Relaxed surfaces of ZnBe3Se4 (Pmn21)

Miller indices refer to the conventional cell with roughly a = 7.4 Å, b = 6.4 Å, c = 6.1 Å. A slab's termination, or an adsorbate's site, needn't be the most stable one. Unless it was free, the lattice is the bulk crystal's, which may come from another functional.

A (100) slab (12 Be, 16 Se and 4 Zn atoms), relaxed in r2SCAN with the first 16 atoms held:
32
Lattice="6.1439 0 0 0 6.4499 0 0 0 27.1021" pbc="T T F"
Se 0.84 4.242 10.701
Be 0.017 2.167 10.802
Be 3.089 4.283 10.809
Se 3.912 2.207 10.91
Be 3.087 1.127 12.671
Se 0.838 1.226 12.671
Se 3.708 5.414 12.671
Zn 6.142 5.389 12.671
Se 3.912 2.207 14.431
Be 0.017 2.167 14.54
Be 3.089 4.283 14.532
Se 0.84 4.242 14.641
Se 0.636 1.035 16.401
Zn 3.071 1.061 16.401
Se 3.91 5.224 16.401
Be 0.015 5.323 16.401
Se 3.922 2.179 6.835
Se 0.841 4.279 7.051
Be 5.933 2.467 7.526
Be 2.907 3.923 7.532
Se 0.647 1.027 8.946
Zn 3.103 1.105 8.85
Se 3.916 5.239 8.95
Be 0.044 5.279 8.87
Se 0.83 4.237 18.172
Be 0.037 2.145 18.309
Be 3.084 4.309 18.31
Se 3.91 2.216 18.41
Be 2.838 0.818 19.677
Zn 5.903 5.72 19.732
Se 0.831 1.311 20.203
Se 3.628 5.351 20.197

A (110) slab (18 Be, 24 Se and 6 Zn atoms), relaxed in r2SCAN:
48
Lattice="6.1439 0 0 0 9.8627 0 0 0 27.9935" pbc="T T F"
Se 3.926 1.996 6.902
Se 0.871 0.031 7.271
Be 5.944 1.852 7.558
Be 2.892 0.403 7.873
Se 3.927 5.831 8.116
Zn 3.191 3.582 8.595
Se 0.692 3.483 8.72
Be 5.889 5.448 8.787
Zn 0.037 9.186 9.426
Se 3.734 9.165 9.574
Be 3.14 6.963 9.837
Se 0.862 6.927 9.92
Be 0.042 2.804 10.816
Se 3.933 2.783 10.837
Be 3.117 0.741 11.209
Se 0.862 0.77 11.257
Se 3.935 6.236 11.828
Be 0.039 6.31 11.926
Se 0.869 4.269 12.277
Be 3.123 4.207 12.352
Se 3.941 0.115 13.169
Be 0.043 9.858 13.193
Se 0.664 7.714 13.559
Zn 3.099 7.731 13.558
Zn 0.027 3.527 14.436
Se 3.736 3.544 14.434
Se 0.869 1.28 14.824
Be 3.115 1.4 14.8
Be 0.052 7.052 15.642
Se 3.941 6.989 15.717
Be 3.111 4.948 16.068
Se 0.863 5.022 16.165
Se 3.934 0.625 16.737
Be 0.045 0.654 16.785
Se 0.861 8.476 17.157
Be 3.114 8.455 17.178
Se 3.934 4.331 18.074
Be 0.068 4.296 18.156
Se 0.662 2.094 18.42
Zn 3.109 2.072 18.568
Be 2.817 5.811 19.207
Se 3.764 7.775 19.274
Zn 0.12 7.677 19.399
Se 0.855 5.428 19.877
Be 5.964 0.993 20.12
Be 2.872 9.406 20.435
Se 3.943 1.365 20.722
Se 0.854 9.262 21.092

A (010) slab (12 Be, 16 Se and 4 Zn atoms), relaxed in r2SCAN:
32
Lattice="6.1439 0 0 0 7.4614 0 0 0 24.8049" pbc="T T F"
Se 0.824 1.971 6.862
Se 0.824 5.491 6.862
Be 2.808 1.891 7.519
Be 2.808 5.571 7.519
Se 3.939 3.731 7.899
Zn 0.117 0 8.035
Be 0.123 3.731 7.985
Se 3.758 0 8.14
Se 0.667 3.731 10.207
Be 3.113 0 10.337
Zn 3.101 3.731 10.254
Se 0.87 0 10.394
Be 0.064 1.867 11.334
Be 0.064 5.594 11.334
Se 3.954 1.763 11.385
Se 3.954 5.698 11.385
Se 0.882 1.968 13.42
Se 0.882 5.494 13.42
Be 3.136 1.863 13.471
Be 3.136 5.598 13.471
Se 3.942 3.731 14.411
Be 0.041 3.731 14.468
Zn 0.029 0 14.551
Se 3.739 0 14.598
Se 0.686 3.731 16.665
Be 3.195 0 16.82
Zn 3.189 3.731 16.77
Se 0.867 0 16.906
Be 5.88 1.84 17.286
Be 5.88 5.621 17.286
Se 3.895 1.76 17.943
Se 3.895 5.701 17.943

A (120) slab (24 Be, 32 Se and 8 Zn atoms), relaxed in r2SCAN:
64
Lattice="6.1439 0 0 0 16.2569 0 0 0 25.1915" pbc="T T F"
Se 0.86 14.083 6.967
Se 3.939 0.001 7.141
Se 0.871 4.136 7.51
Be 2.908 14.423 7.472
Be 5.998 15.856 7.622
Se 3.675 6.492 7.88
Be 2.875 4.518 8.136
Zn 5.957 6.086 8.289
Se 0.568 10.617 8.258
Be 0.121 12.768 8.623
Se 3.964 12.945 8.657
Zn 2.805 10.865 8.827
Be 3.141 0.833 9.038
Se 0.875 0.934 9.007
Se 3.943 2.939 9.207
Be 0.069 3.015 9.241
Be 3.124 7.267 9.887
Se 0.871 7.365 10.022
Be 0.058 9.488 10.093
Se 3.946 9.325 10.24
Se 0.885 13.567 10.615
Be 3.136 13.696 10.635
Zn 0.053 15.838 10.882
Se 3.756 15.855 10.879
Se 0.675 3.84 11.287
Zn 3.117 3.837 11.347
Be 0.06 6.006 11.632
Se 3.949 6.109 11.619
Se 0.88 10.342 12.018
Be 3.13 10.238 12.128
Se 3.962 12.336 12.225
Be 0.073 12.389 12.318
Be 3.145 0.444 12.874
Se 0.89 0.496 12.967
Be 0.058 2.594 13.063
Se 3.952 2.491 13.174
Se 0.877 6.724 13.572
Be 3.132 6.827 13.56
Zn 0.045 8.995 13.844
Se 3.747 8.992 13.904
Se 0.684 13.235 14.313
Zn 3.125 13.252 14.31
Be 0.064 15.394 14.557
Se 3.957 15.523 14.577
Se 0.874 3.508 14.952
Be 3.13 3.345 15.099
Se 3.943 5.467 15.169
Be 0.052 5.565 15.304
Be 3.141 9.818 15.95
Se 0.871 9.894 15.984
Se 3.947 11.899 16.184
Be 0.069 12 16.154
Zn 5.877 1.967 16.365
Se 0.892 16.144 16.535
Be 3.193 0.065 16.568
Se 3.64 2.215 16.933
Zn 2.885 6.747 16.902
Be 5.947 8.315 17.056
Se 0.603 6.34 17.311
Be 2.926 13.233 17.569
Se 3.943 8.696 17.681
Be 5.98 14.666 17.719
Se 0.867 12.832 18.051
Se 3.931 15.006 18.225
